Relaxed surfaces of Zn3BeS4 (R3m)

Miller indices refer to the conventional cell with roughly a = 3.8 Å, c = 36.9 Å. A slab's termination, or an adsorbate's site, needn't be the most stable one. Unless it was free, the lattice is the bulk crystal's, which may come from another functional.

A (11-20) slab (6 Be, 24 S and 18 Zn atoms), relaxed in r2SCAN:
48
Lattice="6.4469 0 0 2.149 12.1986 0 0 0 23.2452" pbc="T T F"
S 6.465 6.672 6.726
S 2.171 9.89 6.706
S 2.153 0.931 6.798
S 4.227 3.537 7.238
Zn 6.693 8.855 7.259
Zn 2.39 12.058 7.299
Zn 4.542 5.753 7.412
Be 2.359 2.768 7.613
Zn 3.175 0.039 8.67
Zn 7.447 5.926 8.692
Zn 3.146 9.129 8.661
S 3.139 6.803 8.841
S 5.33 9.905 8.76
S 5.34 0.824 8.857
Be 5.306 2.925 8.928
S 1.006 3.59 8.961
S 2.132 0.831 10.639
S 6.373 6.756 10.623
S 2.111 9.882 10.645
Zn 6.417 0.002 10.742
Be 2.097 2.939 10.748
S 4.245 3.575 10.748
Zn 4.207 5.926 10.745
Zn 6.374 9.087 10.698
Zn 3.193 0.002 12.503
Be 5.32 2.939 12.498
S 1.022 3.575 12.498
Zn 7.431 5.926 12.5
Zn 3.151 9.087 12.547
S 5.356 0.831 12.606
S 3.15 6.756 12.623
S 5.335 9.882 12.6
Be 2.082 2.925 14.317
S 4.23 3.59 14.284
S 2.116 0.824 14.388
S 6.362 6.803 14.404
S 2.107 9.905 14.485
Zn 6.399 0.039 14.576
Zn 4.224 5.926 14.553
Zn 6.369 9.129 14.585
Be 5.582 2.768 15.632
Zn 1.318 5.753 15.833
Zn 5.613 12.058 15.946
S 1.003 3.537 16.007
Zn 3.469 8.855 15.987
S 5.377 0.931 16.447
S 3.242 6.672 16.519
S 5.395 9.89 16.539

A (1 0 -1 16) slab (6 Be, 24 S and 18 Zn atoms), relaxed in r2SCAN with the first 16 atoms held:
48
Lattice="3.7221 0 0 0 21.0798 0 0 0 23.5393" pbc="T T F"
S 0 19.857 10.701
Zn 1.861 13.165 10.847
S 0 14.527 10.784
Zn 1.861 18.497 10.759
Be 1.861 2.616 10.861
Zn 1.861 7.83 10.939
S 0 9.195 10.873
S 0 3.853 10.973
Zn 0 0.047 12.625
S 1.861 1.406 12.566
S 1.861 17.156 12.65
Be 0 5.244 12.726
S 1.861 11.823 12.738
Zn 0 15.794 12.713
S 1.861 6.482 12.839
Zn 0 10.459 12.805
S 0 14.58 6.838
S 0 9.216 6.887
S 0 3.936 6.952
S 0 19.943 7.329
Zn 1.861 13.483 7.42
Zn 1.861 2.859 7.545
Zn 1.861 8.126 7.477
Be 1.861 19.015 7.685
Zn 0 15.854 8.762
S 1.861 17.269 8.772
Zn 0 10.429 8.853
S 1.861 11.812 8.943
Be 0 0.078 9.039
Zn 0 5.103 8.96
S 1.861 6.484 9.034
S 1.861 1.272 9.178
S 0 4.047 14.437
Zn 1.861 2.673 14.546
S 0 19.822 14.542
Be 1.861 7.787 14.614
S 0 8.964 14.582
Zn 1.861 18.44 14.642
S 0 14.432 14.656
Zn 1.861 13.023 14.751
Be 0 10.537 15.906
Zn 0 0.442 16.039
Zn 0 5.706 15.974
Zn 0 16.166 16.108
S 1.861 11.388 16.391
S 1.861 6.829 16.471
S 1.861 1.554 16.574
S 1.861 17.283 16.644
